Relaxed structures from a DFT study of tBuCOOH adsorbed on bare Mo(110)

They can include metastable forms and reference structures, such as a clean host or a free molecule. Learned potentials proposed many of the starting structures, and made any amorphous part.

A slab (C5H10Mo64O2), relaxed in r2SCAN+rVV10 with the first 32 atoms held:
81
Lattice="10.8912 0 0 -3.6304 10.2683 0 0 0 28" pbc="T T F"
Mo 0.908 1.284 5
Mo 3.63 1.284 5
Mo 6.353 1.284 5
Mo 9.076 1.284 5
Mo 0 3.851 5
Mo 2.723 3.851 5
Mo 5.446 3.851 5
Mo 8.168 3.851 5
Mo -0.908 6.418 5
Mo 1.815 6.418 5
Mo 4.538 6.418 5
Mo 7.261 6.418 5
Mo -1.815 8.985 5
Mo 0.908 8.985 5
Mo 3.63 8.985 5
Mo 6.353 8.985 5
Mo 0 0 7.223
Mo 2.723 0 7.223
Mo 5.446 0 7.223
Mo 8.168 0 7.223
Mo -0.908 2.567 7.223
Mo 1.815 2.567 7.223
Mo 4.538 2.567 7.223
Mo 7.261 2.567 7.223
Mo -1.815 5.134 7.223
Mo 0.908 5.134 7.223
Mo 3.63 5.134 7.223
Mo 6.353 5.134 7.223
Mo -2.723 7.701 7.223
Mo 0 7.701 7.223
Mo 2.723 7.701 7.223
Mo 5.446 7.701 7.223
Mo 3.614 1.268 9.419
Mo 9.068 1.289 9.446
Mo 1.816 6.418 9.442
Mo 7.278 6.43 9.43
Mo 3.629 8.982 9.447
Mo 0.909 1.287 9.453
Mo 6.344 1.291 9.471
Mo 2.736 3.848 9.463
Mo 8.169 3.849 9.466
Mo 0.002 3.85 9.452
Mo 5.459 3.852 9.46
Mo -0.907 6.419 9.455
Mo 4.543 6.407 9.468
Mo -1.815 8.984 9.458
Mo 0.913 8.984 9.46
Mo 6.355 8.983 9.456
Mo 1.83 2.555 11.594
Mo 9.975 2.579 11.586
Mo 0.926 5.122 11.581
Mo 6.393 5.148 11.614
Mo 3.566 5.174 11.633
Mo 9.054 5.152 11.588
Mo -2.721 7.693 11.591
Mo -0.002 7.692 11.586
Mo 2.745 7.678 11.593
Mo 5.45 7.717 11.573
Mo -3.623 10.264 11.585
Mo -0.912 10.265 11.574
Mo 1.811 10.255 11.578
Mo 4.525 10.263 11.585
Mo 4.516 2.535 11.653
Mo 7.355 2.499 11.687
O 5.01 4.326 13.04
C 5.19 3.033 13.653
O 6.612 2.832 13.763
H 2.531 2.525 14.256
H 7.031 3.558 14.258
H 2.845 4.243 14.582
H 4.23 0.776 14.828
C 3.034 3.227 14.934
C 4.526 2.916 15.024
C 4.714 1.478 15.513
H 5.77 1.212 15.582
H 5.13 4.929 15.62
H 2.576 3.113 15.92
C 5.182 3.907 16
H 6.227 3.653 16.203
H 4.262 1.361 16.5
H 4.662 3.878 16.959

A slab (C5H10Mo64O2), relaxed in r2SCAN+rVV10 with the first 32 atoms held:
81
Lattice="10.8912 0 0 -3.6304 10.2683 0 0 0 28" pbc="T T F"
Mo 0.908 1.284 5
Mo 3.63 1.284 5
Mo 6.353 1.284 5
Mo 9.076 1.284 5
Mo 0 3.851 5
Mo 2.723 3.851 5
Mo 5.446 3.851 5
Mo 8.168 3.851 5
Mo -0.908 6.418 5
Mo 1.815 6.418 5
Mo 4.538 6.418 5
Mo 7.261 6.418 5
Mo -1.815 8.985 5
Mo 0.908 8.985 5
Mo 3.63 8.985 5
Mo 6.353 8.985 5
Mo 0 0 7.223
Mo 2.723 0 7.223
Mo 5.446 0 7.223
Mo 8.168 0 7.223
Mo -0.908 2.567 7.223
Mo 1.815 2.567 7.223
Mo 4.538 2.567 7.223
Mo 7.261 2.567 7.223
Mo -1.815 5.134 7.223
Mo 0.908 5.134 7.223
Mo 3.63 5.134 7.223
Mo 6.353 5.134 7.223
Mo -2.723 7.701 7.223
Mo 0 7.701 7.223
Mo 2.723 7.701 7.223
Mo 5.446 7.701 7.223
Mo 6.35 1.288 9.449
Mo -0.91 6.419 9.45
Mo 1.809 6.421 9.44
Mo 0.912 8.982 9.441
Mo 0.9 1.286 9.456
Mo 3.625 1.287 9.456
Mo 9.076 1.286 9.456
Mo 0.006 3.844 9.455
Mo 2.723 3.841 9.464
Mo 5.457 3.848 9.452
Mo 8.17 3.85 9.453
Mo 4.537 6.419 9.459
Mo 7.261 6.418 9.456
Mo -1.815 8.984 9.457
Mo 3.632 8.985 9.452
Mo 6.355 8.987 9.459
Mo 3.633 5.192 11.537
Mo -0.916 10.23 11.547
Mo 8.166 0.006 11.587
Mo 4.564 2.511 11.633
Mo -0.89 2.565 11.588
Mo 1.802 2.617 11.648
Mo 7.227 2.573 11.601
Mo 6.36 5.13 11.598
Mo 9.076 5.127 11.589
Mo 0.9 5.155 11.582
Mo 0.01 7.688 11.588
Mo 2.711 7.718 11.591
Mo 5.46 7.705 11.595
Mo 8.153 7.694 11.591
Mo 1.817 10.257 11.586
Mo 7.257 10.267 11.593
O 3.298 2.695 13.44
H 5.428 3.258 14.019
H 0.878 2.787 14.514
C 3.64 3.018 14.601
H 1.945 5.064 14.772
O 4.891 3.273 14.87
H 1.566 1.365 15.309
C 1.369 2.433 15.424
C 2.649 3.215 15.713
C 2.35 4.73 15.732
H 3.249 5.308 15.95
H 0.673 2.57 16.253
H 1.605 4.929 16.504
H 3.509 1.717 17.039
C 3.261 2.78 17.048
H 4.165 3.344 17.277
H 2.533 2.954 17.841

A slab (C5H10Mo64O2), relaxed in rev-vdW-DF2 with the first 32 atoms held:
81
Lattice="10.9054 0 0 -3.6351 10.2817 0 0 0 28.0364" pbc="T T F"
Mo 0.909 1.286 5.007
Mo 3.635 1.286 5.007
Mo 6.361 1.286 5.007
Mo 9.088 1.286 5.007
Mo 0 3.856 5.007
Mo 2.727 3.856 5.007
Mo 5.453 3.856 5.007
Mo 8.179 3.856 5.007
Mo -0.909 6.426 5.007
Mo 1.817 6.426 5.007
Mo 4.544 6.426 5.007
Mo 7.27 6.426 5.007
Mo -1.817 8.997 5.007
Mo 0.909 8.997 5.007
Mo 3.635 8.997 5.007
Mo 6.361 8.997 5.007
Mo 0 0 7.232
Mo 2.727 0 7.232
Mo 5.453 0 7.232
Mo 8.179 0 7.232
Mo -0.909 2.57 7.232
Mo 1.817 2.57 7.232
Mo 4.544 2.57 7.232
Mo 7.27 2.57 7.232
Mo -1.817 5.141 7.232
Mo 0.909 5.141 7.232
Mo 3.635 5.141 7.232
Mo 6.361 5.141 7.232
Mo -2.727 7.711 7.232
Mo 0 7.711 7.232
Mo 2.727 7.711 7.232
Mo 5.453 7.711 7.232
Mo 3.619 1.269 9.429
Mo 7.289 6.439 9.438
Mo 0.91 1.289 9.465
Mo 6.353 1.292 9.48
Mo 9.078 1.291 9.457
Mo 0.002 3.856 9.462
Mo 2.74 3.852 9.475
Mo 5.466 3.856 9.473
Mo 8.179 3.854 9.478
Mo -0.908 6.427 9.465
Mo 1.819 6.425 9.453
Mo 4.55 6.414 9.48
Mo -1.818 8.996 9.469
Mo 0.914 8.995 9.469
Mo 3.634 8.992 9.457
Mo 6.363 8.995 9.467
Mo 1.828 2.556 11.607
Mo 9.989 2.581 11.602
Mo 0.925 5.13 11.595
Mo 3.576 5.18 11.647
Mo 6.404 5.155 11.627
Mo 9.069 5.158 11.604
Mo -2.724 7.704 11.603
Mo 0.001 7.701 11.598
Mo 2.747 7.689 11.606
Mo 5.46 7.731 11.588
Mo -3.629 10.279 11.598
Mo -0.914 10.277 11.588
Mo 1.812 10.267 11.591
Mo 4.532 10.277 11.6
Mo 4.526 2.531 11.656
Mo 7.359 2.504 11.699
O 5.02 4.373 13.079
C 5.189 3.06 13.667
O 6.619 2.843 13.778
H 2.524 2.509 14.256
H 7.053 3.58 14.267
H 2.817 4.24 14.604
H 4.259 0.767 14.813
C 3.02 3.216 14.95
C 4.52 2.921 15.041
C 4.722 1.475 15.52
H 5.788 1.222 15.607
H 5.077 4.948 15.672
H 2.554 3.086 15.939
C 5.162 3.912 16.035
H 6.223 3.683 16.222
H 4.249 1.339 16.504
H 4.65 3.849 17.006

A slab (C5H10Mo64O2), relaxed in vdW-DF2 with the first 32 atoms held:
81
Lattice="11.1831 0 0 -3.7277 10.5435 0 0 0 28.7504" pbc="T T F"
Mo 0.932 1.318 5.134
Mo 3.727 1.318 5.134
Mo 6.523 1.318 5.134
Mo 9.319 1.318 5.134
Mo 0 3.954 5.134
Mo 2.796 3.954 5.134
Mo 5.592 3.954 5.134
Mo 8.387 3.954 5.134
Mo -0.932 6.59 5.134
Mo 1.864 6.59 5.134
Mo 4.66 6.59 5.134
Mo 7.456 6.59 5.134
Mo -1.864 9.226 5.134
Mo 0.932 9.226 5.134
Mo 3.727 9.226 5.134
Mo 6.523 9.226 5.134
Mo 0 0 7.417
Mo 2.796 0 7.417
Mo 5.592 0 7.417
Mo 8.387 0 7.417
Mo -0.932 2.636 7.417
Mo 1.864 2.636 7.417
Mo 4.66 2.636 7.417
Mo 7.456 2.636 7.417
Mo -1.864 5.272 7.417
Mo 0.932 5.272 7.417
Mo 3.727 5.272 7.417
Mo 6.523 5.272 7.417
Mo -2.796 7.907 7.417
Mo 0 7.907 7.417
Mo 2.796 7.907 7.417
Mo 5.592 7.907 7.417
Mo 0.931 1.323 9.709
Mo 3.706 1.287 9.652
Mo 6.515 1.329 9.721
Mo 9.302 1.331 9.703
Mo 2.816 3.945 9.726
Mo 5.603 3.948 9.747
Mo 0.002 3.955 9.708
Mo 8.382 3.957 9.725
Mo -0.927 6.591 9.708
Mo 1.873 6.579 9.699
Mo 4.67 6.576 9.724
Mo 7.477 6.605 9.681
Mo -1.868 9.221 9.71
Mo 0.936 9.222 9.707
Mo 3.725 9.222 9.7
Mo 6.524 9.229 9.712
Mo 0.012 0.006 11.894
Mo 8.359 0.014 11.894
Mo 1.876 2.623 11.893
Mo 10.223 2.655 11.898
Mo 0.961 5.255 11.889
Mo 6.587 5.334 11.934
Mo 9.305 5.305 11.897
Mo -2.783 7.911 11.896
Mo 0.01 7.902 11.89
Mo 2.832 7.879 11.894
Mo 5.612 7.954 11.877
Mo -0.949 10.53 11.881
Mo 1.843 10.542 11.884
Mo 4.62 2.531 11.954
Mo 7.543 2.584 12.023
Mo 3.701 5.336 11.969
O 5.184 4.75 13.523
C 5.237 3.376 13.982
O 6.725 3.036 14.09
H 7.191 3.728 14.603
H 2.551 2.934 14.721
H 2.956 4.621 15.086
H 4.24 1.065 15.167
C 4.62 3.212 15.405
C 3.118 3.586 15.395
H 5.812 1.427 15.892
C 4.765 1.734 15.854
H 5.295 5.189 16.102
H 2.704 3.462 16.399
C 5.345 4.146 16.421
H 6.394 3.869 16.559
H 4.332 1.607 16.849
H 4.866 4.064 17.399
